Relaxed point defects in TeO2 (P41212)

Each is one defect in a periodic cell, named by the atoms that it adds and removes. Nearby atoms may have rearranged, and its site needn't be the most stable one. Unless it was free, the lattice is the bulk crystal's, which may come from another functional.

Sb in place of one Te atom (O32SbTe15, charge +1), loosely relaxed in r2SCAN:
48
Lattice="-9.6892 0 0 0 -9.6892 0 -4.8446 -4.8446 7.7042" pbc="T T T"
Te -9.52 -4.74 0.018
Te -4.692 -4.691 0.003
O -8.211 -1.252 0.419
O -3.133 -1.183 0.432
O -3.121 -5.997 0.546
O -7.903 -5.965 0.564
O -4.166 -8.431 1.407
O -4.163 -3.557 1.416
O -8.932 -8.401 1.489
O -9.021 -3.629 1.473
Te -7.494 -2.299 1.903
Te -2.576 -2.286 1.86
Te -7.362 -7.085 1.99
Te -2.591 -7.111 1.971
O -10.822 -10.283 2.187
O -6.188 -10.374 2.448
O -10.976 -5.527 2.446
O -6.084 -5.536 2.581
O -8.551 -11.468 3.348
O -3.632 -11.378 3.297
O -8.541 -6.605 3.374
O -3.714 -6.607 3.42
Te -9.823 -9.771 3.741
Te -5.024 -9.867 3.852
Te -9.838 -4.994 3.852
Te -4.928 -4.974 3.963
O -11.452 -8.557 4.289
O -11.423 -3.668 4.322
O -6.624 -3.701 4.349
O -6.523 -8.463 4.415
O -10.357 -10.915 5.144
O -5.536 -11.025 5.259
O -10.381 -6.123 5.261
O -5.424 -5.949 5.55
Te -11.912 -12.191 5.714
Te -11.957 -7.436 5.737
Te -7.149 -12.335 5.794
Te -7.131 -7.421 5.857
O -8.47 -4.18 6.234
O -13.219 -4.081 6.179
O -13.273 -9.016 6.3
O -8.395 -8.999 6.3
O -10.804 -12.745 7.145
O -10.839 -7.964 7.159
O -6.088 -13.048 7.267
O -6.02 -7.974 7.277
Te -9.584 -14.365 7.689
Sb -14.26 -14.268 7.675

Sb in place of one Te atom (O64SbTe31, charge -1), loosely relaxed in r2SCAN:
96
Lattice="0 9.6892 -7.7042 9.6892 0 -7.7042 -9.6892 0 -7.7042" pbc="T T T"
O -1.323 8.997 -20.625
O 1.139 7.938 -19.792
Te -0.146 9.525 -19.255
Te 4.699 9.536 -19.248
O -1.75 6.001 -18.751
O -0.666 8.403 -17.83
O 4.169 8.404 -17.838
Te -2.283 7.121 -17.329
Te 2.553 7.104 -17.331
O -3.572 5.514 -16.815
O 1.255 5.507 -16.817
O -1.168 6.587 -15.914
O 3.669 6.575 -15.907
Te -4.704 4.985 -15.409
Te 0.132 4.961 -15.406
O -3.114 3.686 -14.886
O 1.694 3.651 -14.899
O -7.884 8.491 -14.913
O -3.103 8.52 -14.903
O 1.733 8.512 -14.906
O 6.551 8.512 -14.886
O -4.175 6.116 -14.001
O 0.672 6.09 -13.996
O 5.509 6.083 -14
O 0.679 1.258 -13.925
Te -2.563 2.544 -13.491
Te 2.18 2.476 -13.492
Te -7.4 7.394 -13.491
Te -2.569 7.406 -13.486
Te 2.27 7.392 -13.486
Te 7.098 7.392 -13.473
O -6.118 4.148 -12.964
O -1.263 4.145 -12.974
O 3.548 4.186 -12.975
O -6.113 9.005 -12.957
O -1.289 9.025 -12.984
O 3.566 9.006 -12.983
O -3.681 3.075 -12.07
O 5.977 3.09 -12.083
O -3.691 7.938 -12.066
O 1.142 7.938 -12.087
O 5.958 7.905 -12.068
O 1.144 3.093 -12.029
Te -0.147 4.681 -11.551
Te 4.664 4.702 -11.58
Te -0.165 9.544 -11.561
Te 4.68 9.543 -11.561
Te -4.988 4.665 -11.532
O -1.75 1.145 -11.026
O 3.089 1.135 -11.031
O -6.598 5.98 -11.029
O -1.783 5.961 -11.044
O 3.075 6.011 -11.042
O 9.004 3.579 -10.153
O -0.694 8.369 -10.19
O -5.505 3.551 -10.135
O -0.684 3.569 -10.128
O 4.147 3.574 -10.147
O 4.144 8.429 -10.137
Te -7.214 2.181 -9.619
Te -2.296 2.271 -9.625
Te 2.56 2.282 -9.631
Te 7.394 2.291 -9.62
Te -2.296 7.099 -9.638
Te 2.544 7.127 -9.62
O -8.429 0.677 -9.186
O -3.598 0.672 -9.115
O 1.258 0.673 -9.113
O 6.096 0.67 -9.113
O -3.604 5.508 -9.111
O 1.261 5.51 -9.117
O -6.037 1.695 -8.213
O -1.176 1.734 -8.206
O 3.678 1.747 -8.21
O 8.493 1.807 -8.199
O -1.176 6.553 -8.225
O 3.687 6.577 -8.226
Sb -9.617 0.072 -7.704
Te -4.728 0.132 -7.707
Te 0.134 0.134 -7.704
Te 4.973 0.136 -7.703
Te -4.731 4.958 -7.704
Te 0.136 4.972 -7.706
O -3.115 3.667 -7.205
O 1.746 3.676 -7.198
O -4.181 1.253 -6.295
O 0.673 1.256 -6.294
O 5.511 1.26 -6.291
O 0.671 6.093 -6.293
Te -2.586 2.553 -5.78
Te 2.28 2.56 -5.776
O -1.288 4.17 -5.272
O 1.132 3.088 -4.378
Te -0.154 4.7 -3.864
O 3.094 1.146 -3.379
O -1.751 1.143 -3.32

Sb in place of one Te atom (O64SbTe31, atomic moments summing to 0.8 μB), loosely relaxed in r2SCAN:
96
Lattice="0 9.6892 -7.7042 9.6892 0 -7.7042 -9.6892 0 -7.7042" pbc="T T T"
O -1.251 9.034 -20.732
O 1.126 7.921 -19.773
Te -0.154 9.55 -19.278
O -1.752 5.979 -18.74
O -0.7 8.42 -17.873
O 4.153 8.408 -17.857
Te -2.287 7.115 -17.335
Te 2.552 7.113 -17.335
O -3.582 5.516 -16.819
O 1.259 5.513 -16.819
O -1.157 6.597 -15.92
O 3.681 6.587 -15.921
Sb 0.181 0.181 -15.406
Te -4.706 4.984 -15.408
Te 0.139 4.984 -15.4
O -3.094 3.683 -14.903
O 1.726 3.683 -14.89
O -8.032 8.48 -14.916
O -3.093 8.531 -14.896
O 1.74 8.526 -14.894
O 6.593 8.526 -14.919
O -4.172 6.107 -13.997
O 0.673 6.113 -13.989
O 5.526 6.116 -14
O 0.706 1.289 -13.914
Te -2.567 2.563 -13.483
Te 2.26 2.553 -13.473
Te -7.45 7.38 -13.48
Te -2.574 7.402 -13.481
Te 2.274 7.407 -13.476
Te 7.122 7.408 -13.496
O -6.127 4.168 -12.97
O -1.27 4.168 -12.959
O 3.58 4.2 -12.972
O -6.156 8.996 -12.986
O 3.577 9.011 -12.979
O -1.271 8.992 -12.943
O -3.698 3.094 -12.078
O 5.991 3.081 -12.061
O -3.711 7.938 -12.077
O 1.155 7.939 -12.052
O 6.018 7.959 -12.078
O 1.175 3.123 -12.033
Te -4.991 4.698 -11.557
Te 4.698 4.699 -11.554
Te -5.019 9.528 -11.574
Te 4.699 9.552 -11.564
Te -0.139 4.699 -11.548
Te 9.528 4.67 -11.538
Te -0.14 9.535 -11.538
O -6.567 1.176 -11.078
O -1.75 1.155 -11.061
O -6.608 5.994 -11.052
O 3.079 1.141 -11.043
O -1.733 6.017 -11.033
O 3.095 5.993 -11.034
O 4.168 8.421 -10.152
O 8.995 3.535 -10.125
O -5.492 3.582 -10.139
O -0.679 3.577 -10.132
O 4.166 3.564 -10.141
O -0.657 8.437 -10.087
Te 7.38 2.24 -9.63
Te -7.138 2.26 -9.637
Te -2.282 2.274 -9.635
Te 2.558 2.271 -9.629
Te -2.281 7.122 -9.615
Te 2.563 7.123 -9.629
O -8.4 0.704 -9.195
O -3.576 0.672 -9.123
O 1.258 0.668 -9.119
O 6.076 0.659 -9.145
O -3.571 5.524 -9.111
O 1.26 5.526 -9.104
O -6.006 1.726 -8.22
O -1.162 1.74 -8.218
O 3.68 1.734 -8.211
O 8.48 1.658 -8.194
O -1.163 6.594 -8.192
O 3.684 6.597 -8.209
Te -4.705 0.138 -7.712
Te 0.137 0.136 -7.704
Te 4.974 0.132 -7.706
Te -4.701 4.988 -7.704
Te 0.132 4.974 -7.702
O -3.103 3.679 -7.191
O 1.734 3.679 -7.197
O -4.176 1.257 -6.293
O 0.669 1.257 -6.289
O 5.527 1.259 -6.303
O 0.659 6.074 -6.261
Te -2.576 2.551 -5.776
Te 2.271 2.558 -5.778
O -1.283 4.154 -5.254
O 1.139 3.078 -4.365
O -1.767 1.127 -3.338

Ti in place of one Te atom (O32Te15Ti), loosely relaxed in r2SCAN:
48
Lattice="-9.6892 0 0 0 -9.6892 0 -4.8446 -4.8446 7.7042" pbc="T T T"
Te -9.544 -4.731 0.005
Te -4.685 -4.684 0
O -7.903 -5.954 0.533
O -3.097 -6.026 0.51
O -8.302 -1.225 0.521
O -3.13 -1.166 0.466
O -8.876 -8.355 1.367
O -4.158 -8.441 1.409
O -4.124 -3.575 1.412
O -9.053 -3.639 1.466
Te -2.576 -7.139 1.944
Te -7.526 -2.276 1.876
Te -2.549 -2.253 1.895
Te -7.354 -7.075 1.954
O -10.921 -10.294 2.336
O -6.188 -10.352 2.437
O -10.964 -5.535 2.451
O -6.068 -5.478 2.48
O -8.585 -11.454 3.346
O -3.678 -11.418 3.305
O -8.495 -6.573 3.366
O -3.707 -6.616 3.355
Te -9.813 -9.805 3.791
Te -5.03 -9.873 3.851
Te -9.833 -4.988 3.852
Te -4.964 -4.969 3.914
O -11.459 -8.549 4.35
O -11.411 -3.642 4.337
O -6.572 -8.516 4.401
O -6.611 -3.738 4.355
O -10.319 -10.907 5.228
O -5.512 -11.028 5.267
O -10.384 -6.114 5.256
O -5.449 -6.071 5.374
Te -7.118 -12.371 5.828
Te -11.916 -12.194 5.752
Te -11.982 -7.422 5.763
Te -7.099 -7.391 5.813
O -8.48 -4.21 6.241
O -13.285 -9.003 6.297
O -8.419 -8.968 6.294
O -13.189 -4.033 6.336
O -6.063 -13.143 7.18
O -10.792 -12.742 7.171
O -6.011 -7.974 7.24
O -10.871 -7.94 7.197
Te -9.575 -14.389 7.699
Ti -14.193 -14.196 7.7

Ti in place of one Te atom (O32Te15Ti, charge +2), loosely relaxed in r2SCAN:
48
Lattice="-9.6892 0 0 0 -9.6892 0 -4.8446 -4.8446 7.7042" pbc="T T T"
Te -9.523 -4.679 0.02
Te -4.719 -4.696 0.018
O -7.896 -5.916 0.543
O -3.073 -5.899 0.513
O -2.996 -1.033 0.489
Ti -9.601 -9.529 0.686
O -8.2 -1.066 0.661
O -4.211 -8.32 1.355
O -9.033 -3.513 1.429
O -4.15 -3.46 1.359
O -8.947 -8.261 1.665
Te -2.587 -2.312 1.812
Te -2.568 -7.09 1.878
Te -7.412 -2.283 1.919
Te -7.283 -6.985 1.963
O -6.05 -10.389 2.334
O -10.594 -10.266 2.253
O -10.857 -5.604 2.405
O -5.916 -5.448 2.369
O -3.515 -11.307 3.291
O -3.589 -6.6 3.364
O -8.301 -6.375 3.434
O -8.332 -11.474 3.512
Te -5.012 -9.825 3.803
Te -9.744 -9.763 3.926
Te -9.83 -5.019 3.871
Te -4.931 -5.045 3.928
O -6.606 -3.807 4.302
O -11.42 -8.668 4.359
O -6.68 -8.679 4.367
O -11.64 -3.88 4.461
O -10.385 -11.104 5.13
O -5.479 -11.103 5.127
O -10.296 -6.251 5.215
O -5.511 -6.313 5.174
Te -7.107 -12.273 5.608
Te -11.951 -12.19 5.68
Te -11.958 -7.46 5.741
Te -7.126 -7.444 5.733
O -8.559 -9.05 6.217
O -8.457 -4.084 6.246
O -13.307 -8.996 6.251
O -4.563 -13.662 6.571
O -5.828 -13.071 7.057
O -11.021 -12.888 7.156
O -10.923 -7.952 7.231
O -6.09 -8.008 7.216
Te -9.533 -14.359 7.681

Ti in place of one Te atom (O32Te15Ti, charge +4), loosely relaxed in r2SCAN:
48
Lattice="-9.6892 0 0 0 -9.6892 0 -4.8446 -4.8446 7.7042" pbc="T T T"
Te -4.729 -4.644 0.025
Te -9.465 -4.646 0.09
O -3.001 -1.016 0.446
O -3.112 -5.804 0.515
O -8.016 -5.973 0.654
O -8.177 -1.057 0.75
Ti -9.621 -9.553 0.752
O -4.206 -8.292 1.313
O -4.197 -3.419 1.38
O -9.02 -3.465 1.471
O -8.998 -8.274 1.75
Te -2.604 -7.05 1.838
Te -2.599 -2.29 1.771
Te -7.322 -2.28 1.933
Te -7.303 -7.071 2.049
O -5.979 -10.402 2.288
O -10.596 -10.323 2.3
O -10.823 -5.599 2.378
O -5.933 -5.539 2.368
O -3.478 -11.297 3.293
O -3.586 -6.602 3.371
O -8.17 -11.512 3.649
O -8.228 -6.515 3.638
Te -4.936 -9.852 3.759
Te -9.872 -4.984 3.893
Te -4.948 -5.046 3.905
Te -9.815 -9.697 3.962
O -6.658 -8.638 4.242
O -6.59 -3.814 4.22
O -11.436 -8.633 4.357
O -11.558 -3.821 4.385
O -5.5 -11.094 5.08
O -10.388 -11.056 5.185
O -10.4 -6.2 5.235
O -5.573 -6.245 5.244
Te -7.174 -12.204 5.419
Te -7.101 -7.479 5.645
Te -11.931 -12.18 5.666
Te -11.977 -7.422 5.756
O -8.507 -4.084 6.14
O -8.627 -8.928 6.172
O -13.268 -9.034 6.3
O -4.496 -13.794 6.572
O -5.748 -13.303 7.004
O -6.128 -8.187 7.134
O -11.024 -12.867 7.152
O -10.954 -7.896 7.253
Te -9.536 -14.321 7.624

Ti in place of one Te atom (O32Te15Ti, charge -2), loosely relaxed in r2SCAN:
48
Lattice="-9.6892 0 0 0 -9.6892 0 -4.8446 -4.8446 7.7042" pbc="T T T"
O -3.013 -5.961 0.38
O -7.932 -6.072 0.465
O -7.979 -1.161 0.511
O -3.446 -1.233 0.637
O -4.164 -8.32 1.317
O -9.08 -8.327 1.423
O -8.868 -3.67 1.384
O -4.16 -3.678 1.514
Te -2.52 -7.111 1.798
Te -7.506 -7.166 1.952
Te -7.45 -2.266 1.955
Te -2.626 -2.208 2.008
O -10.894 -5.477 2.399
O -6.129 -5.497 2.367
O -6.29 -10.261 2.58
O -11.18 -10.249 2.589
O -8.784 -11.48 3.168
O -3.596 -6.56 3.194
O -3.809 -11.476 3.396
O -8.524 -6.508 3.401
Te -5 -4.912 3.747
Te -9.837 -4.916 3.849
Te -9.852 -9.806 3.852
Te -5.11 -9.698 3.94
O -6.564 -3.718 4.312
O -11.446 -3.557 4.267
O -11.375 -8.421 4.4
O -6.613 -8.495 4.55
O -5.3 -6.315 4.983
O -10.358 -10.856 5.305
O -10.448 -5.977 5.285
O -5.435 -10.881 5.368
Te -12.075 -12.202 5.72
Te -11.994 -7.357 5.8
Te -7.02 -12.281 5.879
Te -6.866 -7.11 5.928
O -13.384 -3.978 6.134
O -13.245 -9.004 6.26
O -8.481 -4.198 6.271
O -8.473 -8.705 6.361
O -10.973 -12.826 7.124
O -5.926 -8.048 7.252
O -10.929 -7.883 7.266
O -5.901 -5.431 7.346
Ti -14.085 -14.365 7.686
Te -9.619 -14.347 7.677
Te -14.351 -9.593 7.679
Te -9.519 -9.478 7.668

Ti in place of one Te atom (O32Te15Ti, charge -1, atomic moments summing to 0.7 μB), loosely relaxed in r2SCAN:
48
Lattice="-9.6892 0 0 0 -9.6892 0 -4.8446 -4.8446 7.7042" pbc="T T T"
Ti -9.398 -9.381 0.113
O -3.16 -1.208 0.438
O -7.912 -5.95 0.522
O -3.084 -6.025 0.517
O -8.239 -1.224 0.533
O -4.154 -8.44 1.36
O -9.04 -3.631 1.446
O -4.117 -3.596 1.405
O -8.925 -8.292 1.472
Te -2.571 -7.165 1.938
Te -7.5 -2.279 1.896
Te -2.557 -2.26 1.868
Te -7.377 -7.078 1.956
O -10.878 -10.312 2.304
O -6.197 -10.326 2.397
O -10.936 -5.552 2.452
O -6.054 -5.445 2.457
O -3.679 -11.382 3.26
O -3.698 -6.63 3.332
O -8.576 -11.48 3.354
O -8.443 -6.492 3.401
Te -9.811 -9.862 3.812
Te -5.015 -9.799 3.784
Te -9.844 -4.957 3.875
Te -4.978 -4.955 3.923
O -11.461 -8.565 4.349
O -6.611 -8.507 4.37
O -6.568 -3.754 4.404
O -11.506 -3.722 4.372
O -10.37 -10.962 5.214
O -5.468 -10.938 5.196
O -10.369 -6.146 5.244
O -5.448 -6.149 5.317
Te -12.032 -12.26 5.775
Te -11.978 -7.433 5.757
Te -7.102 -7.372 5.787
Te -7.017 -12.377 5.929
O -8.582 -4.195 6.201
O -13.288 -8.989 6.285
O -8.428 -8.994 6.282
O -13.361 -3.976 6.321
O -10.913 -12.8 7.203
O -10.874 -7.968 7.196
O -6.021 -7.981 7.219
O -6.226 -13.54 7.343
Te -9.606 -14.407 7.673
Te -14.389 -9.568 7.696
Te -9.521 -9.561 7.699

Ti in place of one Te atom (O32Te15Ti, charge +3, atomic moments summing to 0.9 μB), loosely relaxed in r2SCAN:
48
Lattice="-9.6892 0 0 0 -9.6892 0 -4.8446 -4.8446 7.7042" pbc="T T T"
Te -9.507 -4.663 0.023
Te -4.755 -4.654 0.03
O -7.927 -5.973 0.518
O -3.104 -5.786 0.503
O -2.903 -0.96 0.534
O -8.204 -1.114 0.767
Ti -9.673 -9.657 0.867
O -4.218 -8.254 1.283
O -4.203 -3.38 1.347
O -8.968 -3.545 1.458
O -9.012 -8.291 1.666
Te -2.591 -7.043 1.806
Te -2.598 -2.309 1.825
Te -7.304 -7.028 1.944
Te -7.315 -2.348 1.905
O -6.045 -10.383 2.317
O -5.925 -5.492 2.33
O -10.553 -10.333 2.43
O -10.853 -5.606 2.372
O -3.514 -11.287 3.306
O -3.58 -6.603 3.33
O -8.31 -6.424 3.428
O -8.196 -11.562 3.636
Te -5 -9.809 3.779
Te -9.821 -5.036 3.841
Te -4.915 -5.048 3.856
Te -9.776 -9.635 4.079
O -6.604 -3.837 4.256
O -6.665 -8.655 4.38
O -11.429 -8.642 4.414
O -11.581 -3.803 4.376
O -5.542 -11.107 5.067
O -10.334 -11.051 5.247
O -5.455 -6.28 5.166
O -10.343 -6.238 5.198
Te -7.26 -12.165 5.34
Te -11.907 -12.179 5.656
Te -7.07 -7.389 5.727
Te -12.01 -7.384 5.773
O -8.645 -8.975 6.196
O -8.476 -4.079 6.164
O -13.295 -8.985 6.25
O -4.554 -4.168 6.616
O -5.757 -13.418 7.049
O -11.054 -12.964 7.13
O -6.061 -7.97 7.222
O -10.993 -7.852 7.279
Te -9.5 -14.343 7.636

Bi in place of one Te atom (BiO32Te15, charge -1), loosely relaxed in r2SCAN:
48
Lattice="-9.6892 0 0 0 -9.6892 0 -4.8446 -4.8446 7.7042" pbc="T T T"
Te -4.728 -9.528 0
Te -9.528 -4.722 0.008
Te -4.695 -4.694 0.007
Bi -0.015 -0.019 0.006
O -8.029 -6.059 0.518
O -3.108 -5.958 0.548
O -7.826 -1.253 0.476
O -3.044 -1.106 0.525
O -4.182 -8.38 1.395
O -8.962 -3.602 1.413
O -4.159 -3.521 1.385
O -8.994 -8.433 1.577
Te -7.517 -7.227 1.931
Te -2.561 -7.125 1.926
Te -7.346 -2.319 1.922
Te -2.55 -2.27 1.926
O -10.895 -5.54 2.421
O -6.097 -5.473 2.427
O -10.936 -10.363 2.453
O -6.093 -10.345 2.45
O -8.516 -11.451 3.292
O -3.688 -11.435 3.333
O -3.659 -6.572 3.348
O -8.49 -6.568 3.42
Te -4.998 -4.952 3.836
Te -9.785 -9.851 3.874
Te -4.972 -9.823 3.864
Te -9.813 -4.974 3.856
O -11.419 -3.667 4.293
O -6.593 -8.554 4.39
O -11.412 -8.518 4.365
O -6.609 -3.689 4.417
O -10.307 -10.962 5.273
O -5.492 -10.958 5.265
O -10.376 -6.067 5.289
O -5.512 -6.109 5.25
Te -12.076 -12.363 5.77
Te -7.17 -12.204 5.782
Te -11.963 -7.411 5.777
Te -7.12 -7.399 5.782
O -13.301 -4.134 6.126
O -13.245 -9.024 6.3
O -8.38 -8.998 6.323
O -8.468 -4.12 6.284
O -10.921 -12.886 7.192
O -6.124 -12.694 7.241
O -10.82 -7.965 7.171
O -5.965 -7.89 7.193

Bi in place of one Te atom (BiO32Te15, charge +1), loosely relaxed in r2SCAN:
48
Lattice="-9.6892 0 0 0 -9.6892 0 -4.8446 -4.8446 7.7042" pbc="T T T"
Te -9.529 -4.705 0.018
Te -4.651 -4.745 0.011
Bi -0.17 -0.269 0.27
O -8.108 -6.109 0.544
O -3.048 -6.011 0.527
O -7.917 -1.245 0.46
O -3.04 -1.153 0.569
O -4.186 -8.385 1.43
O -8.948 -3.59 1.44
O -4.18 -3.577 1.436
O -9.098 -8.537 1.751
Te -7.575 -7.262 1.946
Te -7.315 -2.324 1.887
Te -2.542 -7.137 1.956
Te -2.622 -2.367 1.954
O -6.061 -10.315 2.314
O -6.069 -5.569 2.425
O -10.941 -5.532 2.447
O -10.824 -10.459 2.47
O -3.677 -11.381 3.349
O -8.364 -11.418 3.361
O -3.63 -6.611 3.383
O -8.52 -6.529 3.424
Te -4.989 -9.739 3.743
Te -9.721 -9.785 3.832
Te -4.999 -5.002 3.833
Te -9.836 -5.001 3.874
O -11.379 -8.58 4.345
O -6.625 -8.497 4.317
O -6.611 -3.67 4.259
O -11.584 -3.723 4.418
O -5.579 -10.88 5.119
O -10.262 -11.02 5.246
O -10.354 -6.107 5.299
O -5.532 -6.102 5.287
Te -7.086 -12.153 5.595
Te -11.874 -12.085 5.708
Te -11.932 -7.469 5.779
Te -7.112 -7.388 5.772
O -13.203 -9.068 6.315
O -8.33 -9.05 6.341
O -4.463 -13.298 6.357
O -8.279 -4.08 6.384
O -5.669 -12.668 6.93
O -10.967 -12.903 7.146
O -10.786 -8.005 7.172
O -5.929 -7.85 7.188
Te -9.497 -14.358 7.693

Bi in place of one Te atom (BiO32Te15, charge +3), loosely relaxed in r2SCAN:
48
Lattice="-9.6892 0 0 0 -9.6892 0 -4.8446 -4.8446 7.7042" pbc="T T T"
O -7.978 -5.959 0.532
O -3.067 -6.041 0.544
O -7.907 -1.164 0.526
O -2.997 -1.214 0.48
O -0.998 -7.754 0.877
O -4.231 -3.581 1.311
O -8.926 -3.511 1.412
O -3.887 -8.47 1.538
O -9.507 -8.263 1.456
Te -7.24 -2.339 1.816
Te -2.617 -2.394 1.916
Te -7.439 -7.008 1.997
Te -2.573 -7.041 2.016
O -6.069 -10.334 2.35
O -10.817 -10.553 2.355
O -6.054 -5.647 2.419
O -10.95 -5.627 2.484
O -3.72 -11.471 3.311
O -8.507 -6.485 3.445
O -8.258 -11.508 3.468
O -3.66 -6.564 3.464
Te -4.962 -9.843 3.786
Te -9.902 -9.742 3.784
Te -9.877 -4.96 3.924
Te -5.008 -4.934 3.872
O -11.467 -8.345 3.999
O -6.69 -3.715 4.221
O -6.531 -8.492 4.311
O -11.495 -3.748 4.382
O -5.698 -11.02 5.13
Te -7.417 -12.013 5.231
O -10.345 -10.8 5.226
O -10.345 -6.096 5.342
O -5.551 -6.013 5.305
Te -11.973 -7.405 5.684
Te -7.151 -7.463 5.764
Te -12.131 -12.436 5.868
O -13.232 -9.03 6.191
O -13.508 -4.067 6.178
O -8.242 -9.123 6.294
O -8.266 -4.083 6.342
O -10.789 -8.073 6.977
O -10.872 -12.927 7.214
O -5.881 -7.809 7.157
Te -9.525 -9.61 7.606
Bi -5 -5.205 7.622
Te -9.398 -14.354 7.703
Te -14.318 -9.471 7.68

Bi in place of one Te atom (BiO32Te15, atomic moments summing to 0.8 μB), loosely relaxed in r2SCAN:
48
Lattice="-9.6892 0 0 0 -9.6892 0 -4.8446 -4.8446 7.7042" pbc="T T T"
Te -4.713 -9.546 0.004
O -7.835 -1.261 0.443
O -8.086 -6.097 0.548
O -3.065 -1.117 0.539
O -3.111 -5.945 0.552
O -4.21 -8.366 1.388
O -8.978 -3.602 1.404
O -4.182 -3.526 1.398
O -8.924 -8.526 1.643
Te -2.572 -7.117 1.927
Te -7.367 -2.314 1.907
Te -2.564 -2.293 1.934
Te -7.514 -7.204 1.968
O -10.958 -10.352 2.414
O -6.076 -10.369 2.428
O -10.889 -5.556 2.409
O -6.118 -5.563 2.46
O -8.534 -11.428 3.277
O -3.67 -11.453 3.376
O -3.659 -6.565 3.364
O -8.504 -6.591 3.454
Te -9.822 -9.848 3.838
Te -9.823 -4.979 3.85
Te -4.979 -9.825 3.85
Te -5.002 -4.98 3.86
O -11.436 -3.661 4.245
O -11.408 -8.503 4.335
O -6.606 -8.515 4.323
O -6.582 -3.689 4.422
O -10.407 -10.962 5.239
O -5.523 -10.922 5.273
O -5.506 -6.112 5.286
O -10.4 -6.045 5.29
Te -12.047 -12.36 5.73
Te -7.158 -12.211 5.792
Te -11.961 -7.417 5.773
Te -7.135 -7.411 5.765
O -13.37 -4.08 6.057
O -13.211 -9.056 6.311
O -8.37 -9.027 6.302
O -8.447 -4.134 6.296
O -10.79 -7.957 7.148
O -10.942 -12.931 7.151
O -5.961 -7.91 7.162
O -6.106 -12.681 7.256
Te -14.39 -9.557 7.696
Te -9.533 -9.534 7.702
Bi -4.869 -4.87 7.702

Bi in place of one Te atom (BiO32Te15, charge +2, atomic moments summing to 0.9 μB), loosely relaxed in r2SCAN:
48
Lattice="-9.6892 0 0 0 -9.6892 0 -4.8446 -4.8446 7.7042" pbc="T T T"
Te -9.496 -4.705 0.025
Bi -9.919 -0.391 0.438
O -3.066 -5.972 0.516
O -7.947 -1.257 0.529
O -8.172 -6.194 0.574
O -2.997 -1.157 0.621
O -4.186 -8.384 1.427
O -4.233 -3.574 1.442
O -8.904 -3.619 1.465
O -9.167 -8.603 1.885
Te -2.576 -7.115 1.926
Te -7.253 -2.365 1.894
Te -7.548 -7.267 1.999
Te -2.668 -2.437 1.976
O -6.031 -10.329 2.309
O -6.114 -5.644 2.414
O -10.929 -5.546 2.431
O -10.736 -10.531 2.51
O -8.265 -11.445 3.42
O -3.657 -11.399 3.394
O -3.648 -6.602 3.377
O -8.515 -6.572 3.475
Te -4.985 -9.76 3.756
Te -9.701 -9.649 3.835
Te -5.021 -5.035 3.796
Te -9.825 -5.018 3.857
O -6.661 -3.677 4.197
O -11.365 -8.545 4.282
O -6.575 -8.458 4.329
O -11.522 -3.682 4.366
O -5.66 -10.905 5.106
O -10.289 -10.951 5.264
O -10.403 -6.091 5.293
O -5.509 -6.04 5.317
Te -7.27 -12.079 5.393
Te -11.798 -12.08 5.694
Te -11.933 -7.455 5.764
Te -7.073 -7.367 5.796
O -4.655 -13.228 6.331
O -13.151 -9.124 6.322
O -8.298 -9.019 6.355
O -8.265 -4.086 6.367
O -5.809 -12.767 6.874
O -10.921 -12.917 7.136
O -10.766 -7.98 7.134
O -5.872 -7.826 7.203
Te -9.476 -14.359 7.682
Te -9.495 -9.585 7.685

In in place of one Te atom (InO32Te15, charge -3), loosely relaxed in r2SCAN:
48
Lattice="-9.6892 0 0 0 -9.6892 0 -4.8446 -4.8446 7.7042" pbc="T T T"
Te -4.782 -9.498 0.002
Te -4.685 -4.685 0.001
In -0.133 -0.133 0.002
O -7.732 -1.269 0.435
O -8.05 -6.128 0.537
O -3.083 -5.955 0.492
O -3.216 -1.106 0.588
O -4.202 -8.329 1.379
O -8.925 -3.643 1.39
O -4.085 -3.571 1.397
O -9.013 -8.463 1.71
Te -2.515 -7.139 1.85
Te -7.359 -2.311 1.904
Te -2.532 -2.202 1.942
Te -7.571 -7.31 1.969
O -6.093 -10.31 2.446
O -10.8 -5.567 2.388
O -6.058 -5.418 2.36
O -11.163 -10.288 2.687
O -8.592 -11.431 3.222
O -3.773 -11.498 3.326
O -3.565 -6.514 3.267
O -8.411 -6.51 3.503
Te -4.968 -4.96 3.792
Te -9.806 -9.812 3.913
Te -4.966 -9.81 3.852
Te -9.783 -4.939 3.851
O -11.354 -3.566 4.201
O -6.653 -8.616 4.378
O -11.358 -8.407 4.438
O -6.586 -3.746 4.483
O -5.444 -6.316 5.019
O -10.263 -10.901 5.346
O -5.466 -10.935 5.26
O -10.409 -5.954 5.316
Te -12.154 -12.417 5.735
Te -7.155 -12.202 5.801
Te -7.048 -7.375 5.762
Te -11.982 -7.359 5.855
O -13.306 -4.171 5.995
O -13.174 -9.045 6.326
O -8.416 -8.93 6.308
O -8.488 -4.078 6.316
O -5.952 -8.059 7.117
O -10.972 -12.893 7.167
O -10.798 -7.927 7.213
O -6.112 -12.576 7.269
Te -14.343 -9.625 7.703
